Relaxed structures from a DFT study of SiHMe3 adsorbed on bare C54-TiSi2(001)

They can include metastable forms and reference structures, such as a clean host or a free molecule. Learned potentials proposed many of the starting structures, and made any amorphous part.

A slab (3 C, 10 H, 65 Si and 32 Ti atoms), relaxed in optB88-vdW with the first 48 atoms held:
110
Lattice="12.6778 0 0 -1.7814 12.6219 0 0 0 27.2808" pbc="T T F"
Si 5.014 0.257 5.052
Ti 2.265 0.789 5.052
Si 12.195 1.321 5.052
Si 9.545 1.835 5.052
Ti 6.797 2.366 5.052
Si 4.05 2.899 5.052
Si 1.398 3.412 5.052
Ti 11.329 3.945 5.052
Si 8.581 4.476 5.052
Si 5.93 4.99 5.052
Ti 3.183 5.522 5.052
Si 0.434 6.054 5.052
Si 10.462 6.568 5.052
Ti 7.714 7.1 5.052
Si 4.966 7.632 5.052
Si 2.316 8.146 5.052
Ti -0.433 8.677 5.052
Si 9.498 9.21 5.052
Si 6.847 9.723 5.052
Ti 4.099 10.256 5.052
Si 1.351 10.787 5.052
Si -1.299 11.3 5.052
Ti 8.631 11.833 5.052
Si 5.883 12.365 5.052
Ti 0 0 7.201
Si 9.93 0.532 7.201
Si 7.279 1.046 7.201
Ti 4.532 1.578 7.201
Si 1.783 2.11 7.201
Si 11.811 2.623 7.201
Ti 9.063 3.156 7.201
Si 6.315 3.688 7.201
Si 3.665 4.201 7.201
Ti 0.916 4.733 7.201
Si 10.847 5.265 7.201
Si 8.196 5.779 7.201
Ti 5.448 6.311 7.201
Si 2.701 6.843 7.201
Si 0.049 7.357 7.201
Ti 9.98 7.889 7.201
Si 7.231 8.421 7.201
Si 4.581 8.934 7.201
Ti 1.834 9.466 7.201
Si -0.914 9.999 7.201
Si 9.113 10.512 7.201
Ti 6.364 11.045 7.201
Si 3.617 11.576 7.201
Si 0.966 12.089 7.201
Ti 6.338 -0.001 9.335
Ti 2.726 3.156 9.335
Ti -0.891 6.31 9.332
Ti 8.173 9.467 9.332
Si 3.583 0.59 9.381
Si 0.911 1.076 9.356
Ti 10.872 1.576 9.437
Si 8.16 2.078 9.354
Si 5.48 2.564 9.381
Si -0.034 3.746 9.383
Si 9.973 4.238 9.362
Ti 7.255 4.735 9.447
Si 4.54 5.236 9.357
Si 1.866 5.72 9.378
Si 9.034 6.897 9.391
Si 6.359 7.388 9.351
Ti 3.64 7.888 9.444
Si 0.923 8.394 9.355
Si 10.928 8.877 9.381
Si 5.417 10.056 9.378
Si 2.742 10.545 9.355
Ti 0.027 11.044 9.444
Si 9.987 11.546 9.358
Si 7.314 12.031 9.379
Si 11.411 0.04 11.517
Ti 8.703 0.738 11.475
Ti 0.361 2.412 11.478
Si 10.326 3.102 11.503
Si 7.78 3.172 11.506
Ti 5.08 3.894 11.471
Ti 9.446 5.571 11.511
Si 4.182 6.343 11.519
Si 6.718 6.29 11.499
Ti 1.48 7.057 11.47
Ti 5.812 8.728 11.473
Si 3.105 9.438 11.513
Si 0.57 9.501 11.516
Ti 10.529 10.206 11.477
Ti 2.199 11.884 11.475
Si -0.513 12.588 11.513
Si 5.918 1.163 11.606
Si 3.142 1.988 11.603
Si 2.287 4.33 11.599
Si -0.434 5.136 11.585
Si 11.372 7.498 11.582
Si 8.589 8.301 11.597
Si 7.742 10.646 11.596
Si 4.993 11.443 11.597
H 9.165 5.555 13.428
H 10.48 3.331 14.932
H 11.688 4.631 14.859
Si 9.388 5.563 14.924
H 10.807 7.595 14.958
H 9.087 8.025 15.039
H 7.45 4.04 15.213
C 10.736 4.328 15.313
H 6.934 5.738 15.263
C 9.842 7.313 15.397
C 7.717 5.038 15.584
H 10.882 4.251 16.399
H 9.917 7.41 16.488
H 7.716 5.005 16.682

The free adsorbate (3 C, 10 H and 1 Si atoms), relaxed in optB88-vdW:
14
pbc="F F F"
Si -0.49 -0.068 0.042
H -1.966 -0.271 0.167
C 0.386 -1.244 1.215
H 0.092 -1.063 2.256
H 1.474 -1.121 1.148
H 0.153 -2.29 0.979
C -0.083 1.71 0.489
H -0.385 1.943 1.517
H -0.594 2.417 -0.177
H 0.996 1.895 0.407
C 0.021 -0.421 -1.73
H -0.488 0.248 -2.435
H 1.102 -0.281 -1.859
H -0.218 -1.453 -2.017

A slab (3 C, 10 H, 65 Si and 32 Ti atoms), relaxed in rev-vdW-DF2 with the first 48 atoms held:
110
Lattice="12.6175 0 0 -1.7729 12.5619 0 0 0 27.1512" pbc="T T F"
Si 4.99 0.255 5.028
Ti 2.255 0.785 5.028
Si 12.138 1.314 5.028
Si 9.5 1.826 5.028
Ti 6.765 2.355 5.028
Si 4.03 2.885 5.028
Si 1.392 3.396 5.028
Ti 11.275 3.926 5.028
Si 8.541 4.455 5.028
Si 5.902 4.967 5.028
Ti 3.168 5.496 5.028
Si 0.432 6.026 5.028
Si 10.412 6.536 5.028
Ti 7.678 7.066 5.028
Si 4.942 7.595 5.028
Si 2.305 8.107 5.028
Ti -0.43 8.636 5.028
Si 9.453 9.166 5.028
Si 6.814 9.677 5.028
Ti 4.08 10.207 5.028
Si 1.344 10.736 5.028
Si -1.293 11.247 5.028
Ti 8.59 11.777 5.028
Si 5.855 12.306 5.028
Ti 0 0 7.167
Si 9.883 0.53 7.167
Si 7.244 1.041 7.167
Ti 4.51 1.571 7.167
Si 1.775 2.1 7.167
Si 11.755 2.611 7.167
Ti 9.02 3.141 7.167
Si 6.285 3.67 7.167
Si 3.647 4.181 7.167
Ti 0.912 4.71 7.167
Si 10.795 5.24 7.167
Si 8.157 5.751 7.167
Ti 5.422 6.281 7.167
Si 2.688 6.811 7.167
Si 0.049 7.322 7.167
Ti 9.932 7.852 7.167
Si 7.197 8.381 7.167
Si 4.559 8.892 7.167
Ti 1.825 9.421 7.167
Si -0.91 9.951 7.167
Si 9.069 10.462 7.167
Ti 6.334 10.992 7.167
Si 3.6 11.521 7.167
Si 0.961 12.032 7.167
Si 3.588 0.543 9.304
Si 0.899 1.062 9.322
Si 8.113 2.077 9.321
Si 9.942 4.202 9.299
Si 4.531 5.197 9.338
Si 1.85 5.735 9.326
Ti -0.88 6.284 9.296
Si 8.996 6.845 9.33
Si 6.335 7.338 9.315
Si 0.905 8.374 9.31
Si 10.87 8.849 9.33
Ti 8.134 9.41 9.298
Si 5.395 9.982 9.339
Si 2.751 10.476 9.312
Si 9.936 11.484 9.3
Si 7.28 11.982 9.338
Ti 4.554 12.549 9.292
Ti 10.818 1.571 9.402
Si 5.453 2.562 9.369
Ti 2.71 3.151 9.37
Si -0.047 3.724 9.378
Ti 7.24 4.694 9.409
Ti 3.626 7.854 9.357
Ti 0.022 10.985 9.368
Si 11.287 0.03 11.418
Ti 8.603 0.719 11.441
Si 3.23 1.743 11.394
Ti 9.442 5.513 11.424
Si 4.075 6.369 11.431
Ti 1.429 7.059 11.419
Ti 5.814 8.663 11.449
Si 3.115 9.313 11.447
Si 0.559 9.54 11.449
Ti 10.452 10.161 11.444
Ti 2.225 11.789 11.441
Si 5.906 1.185 11.516
Ti 0.335 2.321 11.484
Si 10.423 3.066 11.521
Si 7.808 3.202 11.472
Ti 5.024 3.871 11.534
Si 6.688 6.212 11.452
Si 11.275 7.527 11.494
Si 8.602 8.167 11.502
Si 7.673 10.613 11.514
Si 4.958 11.324 11.509
Si -0.517 12.444 11.453
Si 2.218 4.371 11.62
Si -0.46 5.141 11.558
H 11.456 2.52 12.733
H 5.343 4.705 13.71
H 5.186 2.891 13.771
Si 2.862 4.004 13.888
C 4.759 3.852 14.124
H 2.463 1.562 14.381
H 2.831 6.468 14.384
H 0.982 2.52 14.63
H 1.246 5.718 14.721
C 2.078 2.52 14.761
C 2.336 5.575 14.799
H 4.985 3.883 15.203
H 2.28 2.567 15.844
H 2.597 5.511 15.868

A slab (3 C, 10 H, 65 Si and 32 Ti atoms), relaxed in vdW-DF2 with the first 48 atoms held:
110
Lattice="12.8861 0 0 -1.8106 12.8293 0 0 0 27.729" pbc="T T F"
Si 5.096 0.261 5.135
Ti 2.303 0.802 5.135
Si 12.396 1.342 5.135
Si 9.702 1.865 5.135
Ti 6.909 2.405 5.135
Si 4.116 2.946 5.135
Si 1.421 3.468 5.135
Ti 11.515 4.009 5.135
Si 8.722 4.55 5.135
Si 6.028 5.072 5.135
Ti 3.235 5.613 5.135
Si 0.442 6.154 5.135
Si 10.634 6.676 5.135
Ti 7.841 7.217 5.135
Si 5.048 7.757 5.135
Si 2.354 8.28 5.135
Ti -0.44 8.82 5.135
Si 9.654 9.361 5.135
Si 6.959 9.883 5.135
Ti 4.166 10.424 5.135
Si 1.373 10.964 5.135
Si -1.321 11.486 5.135
Ti 8.773 12.027 5.135
Si 5.979 12.568 5.135
Ti 0 0 7.319
Si 10.093 0.541 7.319
Si 7.399 1.063 7.319
Ti 4.606 1.604 7.319
Si 1.813 2.144 7.319
Si 12.005 2.666 7.319
Ti 9.212 3.207 7.319
Si 6.419 3.749 7.319
Si 3.725 4.27 7.319
Ti 0.931 4.811 7.319
Si 11.025 5.352 7.319
Si 8.331 5.873 7.319
Ti 5.538 6.415 7.319
Si 2.745 6.956 7.319
Si 0.05 7.478 7.319
Ti 10.144 8.019 7.319
Si 7.35 8.559 7.319
Si 4.656 9.081 7.319
Ti 1.864 9.622 7.319
Si -0.929 10.163 7.319
Si 9.262 10.685 7.319
Ti 6.469 11.226 7.319
Si 3.677 11.766 7.319
Si 0.982 12.288 7.319
Si 10.233 11.659 9.44
Si 8.275 2.195 9.482
Si 5.58 2.587 9.5
Si -0.023 3.759 9.504
Si 10.213 4.246 9.47
Si 4.705 5.296 9.46
Si 1.758 5.908 9.47
Ti 11.977 6.395 9.522
Si 9.175 6.99 9.483
Ti 3.704 7.995 9.509
Si 0.881 8.628 9.497
Si 11.118 8.983 9.49
Si 5.564 10.16 9.477
Si 2.851 10.625 9.525
Si 7.319 12.32 9.462
Ti 4.634 12.818 9.547
Si 3.576 0.587 9.594
Si 0.973 1.062 9.565
Ti 11.088 1.581 9.575
Ti 2.785 3.222 9.598
Ti 7.365 4.826 9.576
Si 6.441 7.483 9.569
Ti 8.307 9.631 9.595
Ti -0.005 11.259 9.588
Si 3.324 5.821 11.369
Si 8.915 12.202 11.452
Ti 8.674 0.816 11.568
Ti 5.184 3.969 11.608
Ti 9.623 5.539 11.558
Ti 1.232 7.257 11.593
Ti 5.935 8.954 11.628
Ti 10.656 10.244 11.623
Ti 2.443 11.967 11.633
Ti 0.281 2.468 11.657
Si 10.469 3.006 11.744
Si 7.974 3.318 11.679
Si 8.784 7.997 11.7
Si 3.18 9.37 11.682
Si 0.748 9.838 11.697
Si -1.404 12.714 11.733
Si 5.989 1.473 11.769
Si 6.536 6.386 11.77
Si 11.326 7.722 11.823
Si 3.49 1.615 11.864
Si -0.715 5.577 12.172
Si 4.925 12.121 12.247
Si 2.497 3.696 12.377
Si 8.107 10.128 12.494
H 11.627 2.661 12.871
H 5.412 4.446 14.515
Si 2.931 3.99 14.725
H 3.012 6.503 14.707
H 5.117 2.736 14.897
H 1.362 5.933 15.017
C 4.786 3.758 15.098
C 2.418 5.747 15.231
H 2.183 1.687 15.389
H 0.848 2.84 15.515
C 1.919 2.705 15.687
H 4.986 3.973 16.154
H 2.576 5.884 16.306
H 2.105 2.803 16.762

A slab (3 C, 10 H, 65 Si and 32 Ti atoms), relaxed in optB88-vdW with the first 48 atoms held:
110
Lattice="12.6778 0 0 -1.7814 12.6219 0 0 0 27.2808" pbc="T T F"
Si 5.014 0.257 5.052
Ti 2.265 0.789 5.052
Si 12.195 1.321 5.052
Si 9.545 1.835 5.052
Ti 6.797 2.366 5.052
Si 4.05 2.899 5.052
Si 1.398 3.412 5.052
Ti 11.329 3.945 5.052
Si 8.581 4.476 5.052
Si 5.93 4.99 5.052
Ti 3.183 5.522 5.052
Si 0.434 6.054 5.052
Si 10.462 6.568 5.052
Ti 7.714 7.1 5.052
Si 4.966 7.632 5.052
Si 2.316 8.146 5.052
Ti -0.433 8.677 5.052
Si 9.498 9.21 5.052
Si 6.847 9.723 5.052
Ti 4.099 10.256 5.052
Si 1.351 10.787 5.052
Si -1.299 11.3 5.052
Ti 8.631 11.833 5.052
Si 5.883 12.365 5.052
Ti 0 0 7.201
Si 9.93 0.532 7.201
Si 7.279 1.046 7.201
Ti 4.532 1.578 7.201
Si 1.783 2.11 7.201
Si 11.811 2.623 7.201
Ti 9.063 3.156 7.201
Si 6.315 3.688 7.201
Si 3.665 4.201 7.201
Ti 0.916 4.733 7.201
Si 10.847 5.265 7.201
Si 8.196 5.779 7.201
Ti 5.448 6.311 7.201
Si 2.701 6.843 7.201
Si 0.049 7.357 7.201
Ti 9.98 7.889 7.201
Si 7.231 8.421 7.201
Si 4.581 8.934 7.201
Ti 1.834 9.466 7.201
Si -0.914 9.999 7.201
Si 9.113 10.512 7.201
Ti 6.364 11.045 7.201
Si 3.617 11.576 7.201
Si 0.966 12.089 7.201
Si 3.601 0.556 9.342
Si 9.989 4.226 9.333
Ti -0.883 6.316 9.331
Si 0.913 8.412 9.348
Ti 8.173 9.451 9.332
Si 2.759 10.527 9.348
Si 9.987 11.543 9.34
Ti 4.578 12.611 9.328
Si 0.897 1.074 9.361
Ti 10.871 1.579 9.446
Si 8.16 2.081 9.364
Si 5.489 2.559 9.392
Ti 2.725 3.165 9.415
Si -0.051 3.751 9.423
Si 4.566 5.219 9.364
Si 1.852 5.762 9.357
Si 9.036 6.886 9.368
Si 6.364 7.376 9.36
Ti 3.645 7.889 9.41
Si 10.925 8.88 9.367
Si 5.422 10.04 9.386
Ti 0.022 11.038 9.426
Si 7.314 12.03 9.383
Ti 7.275 4.713 9.471
Si 3.266 1.75 11.443
Ti 1.448 7.079 11.446
Si 11.323 0.004 11.472
Ti 8.645 0.701 11.477
Ti 0.322 2.34 11.521
Si 7.885 3.186 11.534
Ti 5.09 3.887 11.521
Ti 9.473 5.54 11.455
Si 4.085 6.335 11.475
Si 6.678 6.264 11.516
Ti 5.847 8.726 11.482
Si 3.143 9.397 11.492
Si 0.594 9.55 11.502
Ti 10.531 10.209 11.47
Ti 2.203 11.843 11.47
Si -0.556 12.536 11.502
Si 5.918 1.19 11.576
Si 10.472 3.104 11.569
Si -0.483 5.219 11.63
Si 11.319 7.561 11.55
Si 8.655 8.212 11.565
Si 7.785 10.578 11.614
Si 4.926 11.447 11.605
Si 2.265 4.358 11.705
H 11.495 2.558 12.769
H 5.328 4.498 13.754
Si 2.804 4.036 14.003
H 5.006 2.756 14.11
C 4.675 3.785 14.303
H 2.22 1.63 14.462
H 2.874 6.503 14.465
H 0.812 2.689 14.704
H 1.238 5.847 14.725
C 1.9 2.606 14.849
C 2.31 5.647 14.861
H 4.909 4.003 15.356
H 2.088 2.621 15.932
H 2.508 5.587 15.941

A slab (64 Si and 32 Ti atoms), relaxed in vdW-DF2 with the first 48 atoms held:
96
Lattice="12.8861 0 0 -1.8106 12.8293 0 0 0 27.729" pbc="T T F"
Si 5.096 0.261 5.135
Ti 2.303 0.802 5.135
Si 12.396 1.342 5.135
Si 9.702 1.865 5.135
Ti 6.909 2.405 5.135
Si 4.116 2.946 5.135
Si 1.421 3.468 5.135
Ti 11.515 4.009 5.135
Si 8.722 4.55 5.135
Si 6.028 5.072 5.135
Ti 3.235 5.613 5.135
Si 0.442 6.154 5.135
Si 10.634 6.676 5.135
Ti 7.841 7.217 5.135
Si 5.048 7.757 5.135
Si 2.354 8.28 5.135
Ti -0.44 8.82 5.135
Si 9.654 9.361 5.135
Si 6.959 9.883 5.135
Ti 4.166 10.424 5.135
Si 1.373 10.964 5.135
Si -1.321 11.486 5.135
Ti 8.773 12.027 5.135
Si 5.979 12.568 5.135
Ti 0 0 7.319
Si 10.093 0.541 7.319
Si 7.399 1.063 7.319
Ti 4.606 1.604 7.319
Si 1.813 2.144 7.319
Si 12.005 2.666 7.319
Ti 9.212 3.207 7.319
Si 6.419 3.749 7.319
Si 3.725 4.27 7.319
Ti 0.931 4.811 7.319
Si 11.025 5.352 7.319
Si 8.331 5.873 7.319
Ti 5.538 6.415 7.319
Si 2.745 6.956 7.319
Si 0.05 7.478 7.319
Ti 10.144 8.019 7.319
Si 7.35 8.559 7.319
Si 4.656 9.081 7.319
Ti 1.864 9.622 7.319
Si -0.929 10.163 7.319
Si 9.262 10.685 7.319
Ti 6.469 11.226 7.319
Si 3.677 11.766 7.319
Si 0.982 12.288 7.319
Si 0.856 1.115 9.437
Si 1.01 8.507 9.439
Si 3.775 0.508 9.489
Si 8.392 2.096 9.458
Si 5.431 2.7 9.494
Si -0.063 3.838 9.48
Si 10.135 4.222 9.539
Ti 7.374 4.811 9.51
Si 4.613 5.4 9.537
Si 1.928 5.786 9.482
Si 9.317 6.921 9.495
Si 6.36 7.525 9.456
Si 10.972 9.114 9.489
Si 5.449 10.239 9.508
Si 2.8 10.647 9.534
Ti 0.025 11.227 9.53
Si 10.134 11.804 9.532
Si 7.491 12.213 9.511
Ti 6.45 0.033 9.582
Ti 11.077 1.592 9.587
Ti 2.768 3.176 9.577
Ti -0.905 6.448 9.578
Ti 3.676 8.029 9.587
Ti 8.298 9.59 9.581
Si 2.067 0.439 11.448
Si 7.104 2.757 11.39
Si 7.638 6.859 11.394
Si -0.214 9.175 11.44
Ti 8.813 0.743 11.611
Ti 0.391 2.479 11.575
Ti 4.871 3.983 11.636
Ti 9.874 5.636 11.636
Ti 1.47 7.143 11.58
Ti 5.934 8.879 11.607
Ti 10.411 10.357 11.635
Ti 2.524 12.094 11.635
Si 12.2 0.112 11.746
Si 10.22 3.026 11.714
Si 2.164 4.657 11.72
Si -0.307 4.963 11.716
Si 4.546 6.594 11.714
Si 2.574 9.506 11.746
Si 5.231 11.364 11.747
Si 7.706 11.086 11.754
Si 6.343 0.672 12.52
Si 2.888 2.533 12.51
Si 11.859 7.085 12.511
Si 8.405 8.947 12.519
